Relaxed surfaces of GeTe (Fm-3m)

Miller indices refer to the conventional cell with roughly a = 6.0 Å. A slab's termination, or an adsorbate's site, needn't be the most stable one. Unless it was free, the lattice is the bulk crystal's, which may come from another functional.

A (100) slab (3 Ge and 3 Te atoms), relaxed in RPBE with the first 2 atoms held:
6
Lattice="4.2945 0 0 0 4.2945 0 0 0 20.3333" pbc="T T F"
Te 0 0 10.167
Ge 2.147 2.147 10.167
Te 2.147 2.147 7.168
Ge 0 0 7.319
Ge 0 0 13.014
Te 2.147 2.147 13.165

A (100) slab with N added as an adsorbate (6 Ge, 1 N and 6 Te atoms), relaxed in RPBE with the first 8 atoms held:
13
Lattice="4.2945 4.2945 0 -4.2945 4.2945 0 0 0 20.3333" pbc="T T F"
Te -2.147 2.147 5.918
Te 2.147 2.147 5.918
Ge 0 0 6.069
Ge 0 4.295 6.069
Te 0 0 8.917
Ge -2.147 2.147 8.917
Ge 2.147 2.147 8.917
Te 0 4.295 8.917
Ge 0.157 4.135 11.839
Te 2.059 2.231 11.966
Ge 0.013 8.574 12.206
Te 2.19 6.386 12.299
N 0.984 7.593 13.381

A (100) slab with N added as an adsorbate (6 Ge, 1 N and 6 Te atoms, net moment 0.7 μB), relaxed in RPBE with the first 8 atoms held:
13
Lattice="4.2945 4.2945 0 -4.2945 4.2945 0 0 0 20.3333" pbc="T T F"
Te -2.147 2.147 5.918
Te 2.147 2.147 5.918
Ge 0 0 6.069
Ge 0 4.295 6.069
Te 0 0 8.917
Ge -2.147 2.147 8.917
Ge 2.147 2.147 8.917
Te 0 4.295 8.917
Ge -0.041 4.222 11.849
Ge 0.031 7.832 11.89
Te -1.864 2.059 12.117
Te 1.892 2.072 12.116
N 0.024 0.947 12.554

A (100) slab with N added as an adsorbate (6 Ge, 1 N and 6 Te atoms), relaxed in RPBE with the first 8 atoms held:
13
Lattice="4.2945 4.2945 0 -4.2945 4.2945 0 0 0 20.3333" pbc="T T F"
Te -2.147 2.147 5.918
Te 2.147 2.147 5.918
Ge 0 0 6.069
Ge 0 4.295 6.069
Te 0 0 8.917
Ge -2.147 2.147 8.917
Ge 2.147 2.147 8.917
Te 0 4.295 8.917
Te -2.2 6.029 11.934
Ge -0.39 8.151 11.898
Ge 0.738 4.16 11.981
Te -1.959 2.714 12.315
N 2.43 4.928 12.475

A (100) slab (6 Ge and 6 Te atoms), relaxed in RPBE with the first 8 atoms held:
12
Lattice="4.2945 4.2945 0 -4.2945 4.2945 0 0 0 20.3333" pbc="T T F"
Te -2.147 2.147 5.918
Te 2.147 2.147 5.918
Ge 0 0 6.069
Ge 0 4.295 6.069
Te 0 0 8.917
Ge -2.147 2.147 8.917
Ge 2.147 2.147 8.917
Te 0 4.295 8.917
Ge 0.283 4.218 11.851
Ge 0.072 8.301 11.851
Te 2.146 2.181 11.977
Te 2.111 6.441 11.978

A (110) slab (8 Ge and 8 Te atoms), relaxed in RPBE with the first 4 atoms held:
16
Lattice="6.0733 0 0 0 8.589 0 0 0 22.849" pbc="T T F"
Ge 0 0 11.425
Te 3.037 0 11.425
Ge 0 4.295 11.425
Te 3.037 4.295 11.425
Te 3.037 0 7.064
Ge 0 0 7.469
Ge 3.037 1.767 9.241
Ge 3.037 6.822 9.241
Te 0 2.088 9.282
Te 0 6.501 9.282
Te 0 2.206 13.567
Ge 3.037 2.528 13.608
Ge 3.037 6.061 13.608
Te 0 6.383 13.567
Ge 0 4.295 15.38
Te 3.037 4.295 15.785

A (110) slab with N added as an adsorbate (8 Ge, 1 N and 8 Te atoms), relaxed in RPBE with the first 10 atoms held:
17
Lattice="6.0733 0 0 0 8.589 0 0 0 22.849" pbc="T T F"
Te 3.037 0 5.814
Ge 0 0 6.219
Ge 3.037 1.767 7.991
Te 0 2.088 8.032
Te 0 6.501 8.032
Ge 3.037 6.822 7.991
Ge 0 0 10.175
Te 3.037 0 10.175
Ge 0 4.295 10.175
Te 3.037 4.295 10.175
Te 0.008 2.219 12.33
Ge 2.726 2.434 12.292
Te 0.092 6.377 12.283
Ge 2.868 6.015 12.425
Ge 5.554 4.41 14.26
Te 2.662 4.085 14.646
N 0.841 4.451 15.414

A (110) slab (8 Ge and 8 Te atoms), relaxed in RPBE with the first 10 atoms held:
16
Lattice="6.0733 0 0 0 8.589 0 0 0 22.849" pbc="T T F"
Te 3.037 0 5.814
Ge 0 0 6.219
Ge 3.037 1.767 7.991
Te 0 2.088 8.032
Te 0 6.501 8.032
Ge 3.037 6.822 7.991
Ge 0 0 10.175
Te 3.037 0 10.175
Ge 0 4.295 10.175
Te 3.037 4.295 10.175
Te 0.021 2.216 12.324
Te 0.021 6.373 12.322
Ge 2.899 2.498 12.358
Ge 2.906 6.092 12.354
Ge 5.871 4.295 14.193
Te 3.067 4.297 14.546

A (100) slab with O added as an adsorbate (6 Ge, 1 O and 6 Te atoms), relaxed in RPBE with the first 8 atoms held:
13
Lattice="4.2945 4.2945 0 -4.2945 4.2945 0 0 0 20.3333" pbc="T T F"
Te -2.147 2.147 5.918
Te 2.147 2.147 5.918
Ge 0 0 6.069
Ge 0 4.295 6.069
Te 0 0 8.917
Ge -2.147 2.147 8.917
Ge 2.147 2.147 8.917
Te 0 4.295 8.917
Ge -0.072 0.318 11.873
Ge -0.868 4.336 11.858
Te 2.108 6.365 11.97
Te 1.964 2.288 12.139
O 0.645 4.061 12.703

A (100) slab with O added as an adsorbate (6 Ge, 1 O and 6 Te atoms), relaxed in RPBE with the first 8 atoms held:
13
Lattice="4.2945 4.2945 0 -4.2945 4.2945 0 0 0 20.3333" pbc="T T F"
Te -2.147 2.147 5.918
Te 2.147 2.147 5.918
Ge 0 0 6.069
Ge 0 4.295 6.069
Te 0 0 8.917
Ge -2.147 2.147 8.917
Ge 2.147 2.147 8.917
Te 0 4.295 8.917
Te -1.978 2.039 12.001
Ge 0.73 4.066 11.954
Ge 0.305 8.263 12.252
O -0.908 7.245 13.209
Te -1.192 5.235 13.388

A (100) slab with CO added as an adsorbate (1 C, 6 Ge, 1 O and 6 Te atoms), relaxed in RPBE with the first 8 atoms held:
14
Lattice="4.2945 4.2945 0 -4.2945 4.2945 0 0 0 20.3333" pbc="T T F"
Te -2.147 2.147 5.918
Te 2.147 2.147 5.918
Ge 0 0 6.069
Ge 0 4.295 6.069
Te 0 0 8.917
Ge -2.147 2.147 8.917
Ge 2.147 2.147 8.917
Te 0 4.295 8.917
Ge 0.001 4.013 11.85
Ge 0.001 8.309 11.861
Te -2.147 2.174 11.975
Te 2.148 2.175 11.979
C 0.021 0.82 16.195
O 0.031 1.695 16.926

A (110) slab with O added as an adsorbate (8 Ge, 1 O and 8 Te atoms), relaxed in RPBE with the first 10 atoms held:
17
Lattice="6.0733 0 0 0 8.589 0 0 0 22.849" pbc="T T F"
Te 3.037 0 5.814
Ge 0 0 6.219
Ge 3.037 1.767 7.991
Te 0 2.088 8.032
Te 0 6.501 8.032
Ge 3.037 6.822 7.991
Ge 0 0 10.175
Te 3.037 0 10.175
Ge 0 4.295 10.175
Te 3.037 4.295 10.175
Te 0.05 2.209 12.328
Te 0.054 6.379 12.327
Ge 2.807 2.503 12.405
Ge 2.809 6.08 12.405
Ge 5.381 4.297 14.045
Te 2.681 4.294 14.672
O 0.59 4.299 15.251

A (110) slab with CO added as an adsorbate (1 C, 8 Ge, 1 O and 8 Te atoms), relaxed in RPBE with the first 10 atoms held:
18
Lattice="6.0733 0 0 0 8.589 0 0 0 22.849" pbc="T T F"
Te 3.037 0 5.814
Ge 0 0 6.219
Ge 3.037 1.767 7.991
Te 0 2.088 8.032
Te 0 6.501 8.032
Ge 3.037 6.822 7.991
Ge 0 0 10.175
Te 3.037 0 10.175
Ge 0 4.295 10.175
Te 3.037 4.295 10.175
Te 0.038 2.216 12.324
Ge 2.91 2.493 12.35
Ge 2.909 6.096 12.35
Te 0.038 6.373 12.324
Ge 5.878 4.295 14.189
Te 3.079 4.295 14.54
C 0.511 2.878 18.337
O 1.326 2.421 18.99

A (100) slab with H added as an adsorbate (6 Ge, 1 H and 6 Te atoms), relaxed in RPBE with the first 8 atoms held:
13
Lattice="4.2945 4.2945 0 -4.2945 4.2945 0 0 0 20.3333" pbc="T T F"
Te -2.147 2.147 5.918
Te 2.147 2.147 5.918
Ge 0 0 6.069
Ge 0 4.295 6.069
Te 0 0 8.917
Ge -2.147 2.147 8.917
Ge 2.147 2.147 8.917
Te 0 4.295 8.917
Ge -0.259 4.174 11.814
Te -2.14 2.162 11.992
Te -2.12 6.379 12.036
Ge -0.125 8.317 12.366
H -0.142 8.287 13.965

A (100) slab with H added as an adsorbate (6 Ge, 1 H and 6 Te atoms, net moment 1 μB), relaxed in RPBE with the first 8 atoms held:
13
Lattice="4.2945 4.2945 0 -4.2945 4.2945 0 0 0 20.3333" pbc="T T F"
Te -2.147 2.147 5.918
Te 2.147 2.147 5.918
Ge 0 0 6.069
Ge 0 4.295 6.069
Te 0 0 8.917
Ge -2.147 2.147 8.917
Ge 2.147 2.147 8.917
Te 0 4.295 8.917
Ge -4.288 4.297 11.937
Ge 0.012 4.305 11.937
Te -2.141 2.151 12.023
Te -2.136 6.449 12.31
H -2.125 6.456 14.011

A (110) slab with H added as an adsorbate (8 Ge, 1 H and 8 Te atoms), relaxed in RPBE with the first 10 atoms held:
17
Lattice="6.0733 0 0 0 8.589 0 0 0 22.849" pbc="T T F"
Te 3.037 0 5.814
Ge 0 0 6.219
Ge 3.037 1.767 7.991
Te 0 2.088 8.032
Te 0 6.501 8.032
Ge 3.037 6.822 7.991
Ge 0 0 10.175
Te 3.037 0 10.175
Ge 0 4.295 10.175
Te 3.037 4.295 10.175
Ge 2.923 2.445 12.324
Ge 2.922 6.141 12.326
Te 0.068 2.098 12.413
Te 0.069 6.498 12.422
Ge 5.651 4.296 14.013
Te 3.045 4.29 14.503
H 0.146 4.293 15.497

A (110) slab with H added as an adsorbate (8 Ge, 1 H and 8 Te atoms, net moment 0.2 μB), relaxed in RPBE with the first 10 atoms held:
17
Lattice="6.0733 0 0 0 8.589 0 0 0 22.849" pbc="T T F"
Te 3.037 0 5.814
Ge 0 0 6.219
Ge 3.037 1.767 7.991
Te 0 2.088 8.032
Te 0 6.501 8.032
Ge 3.037 6.822 7.991
Ge 0 0 10.175
Te 3.037 0 10.175
Ge 0 4.295 10.175
Te 3.037 4.295 10.175
Ge 2.985 2.598 12.294
Te 5.979 6.42 12.348
Te 6.002 2.191 12.364
Ge 2.691 6.531 12.95
Ge 6.053 4.314 14.134
H 2.637 7.653 14.098
Te 2.789 4.359 14.61

A (110) slab with H added as an adsorbate (8 Ge, 1 H and 8 Te atoms, net moment 0.2 μB), relaxed in RPBE with the first 10 atoms held:
17
Lattice="6.0733 0 0 0 8.589 0 0 0 22.849" pbc="T T F"
Te 3.037 0 5.814
Ge 0 0 6.219
Ge 3.037 1.767 7.991
Te 0 2.088 8.032
Te 0 6.501 8.032
Ge 3.037 6.822 7.991
Ge 0 0 10.175
Te 3.037 0 10.175
Ge 0 4.295 10.175
Te 3.037 4.295 10.175
Te 0.017 2.201 12.428
Ge 3.032 2.52 12.395
Ge 3.036 6.071 12.402
Te 0.004 6.263 12.395
H 0.052 1.094 13.769
Ge 0.004 4.347 14.388
Te 3.044 4.288 14.608

A (110) slab with H added as an adsorbate (8 Ge, 1 H and 8 Te atoms), relaxed in RPBE with the first 10 atoms held:
17
Lattice="6.0733 0 0 0 8.589 0 0 0 22.849" pbc="T T F"
Te 3.037 0 5.814
Ge 0 0 6.219
Ge 3.037 1.767 7.991
Te 0 2.088 8.032
Te 0 6.501 8.032
Ge 3.037 6.822 7.991
Ge 0 0 10.175
Te 3.037 0 10.175
Ge 0 4.295 10.175
Te 3.037 4.295 10.175
Te 0.035 2.183 12.314
Ge 3.089 5.998 12.332
Te 6.058 6.379 12.368
Ge 3.296 2.126 12.737
H 3.226 0.877 13.74
Ge 0.135 4.253 14.16
Te 3.028 4.164 14.559

A (110) slab with H added as an adsorbate (8 Ge, 1 H and 8 Te atoms, net moment 0.3 μB), relaxed in RPBE with the first 10 atoms held:
17
Lattice="6.0733 0 0 0 8.589 0 0 0 22.849" pbc="T T F"
Te 3.037 0 5.814
Ge 0 0 6.219
Ge 3.037 1.767 7.991
Te 0 2.088 8.032
Te 0 6.501 8.032
Ge 3.037 6.822 7.991
Ge 0 0 10.175
Te 3.037 0 10.175
Ge 0 4.295 10.175
Te 3.037 4.295 10.175
Te 6.021 2.189 12.383
Ge 3.262 2.81 12.415
Te 5.887 6.316 12.36
Ge 3.409 5.349 13.366
Ge 0.78 4.324 13.962
Te 4.628 4.422 15.81
H 5.178 5.906 16.381
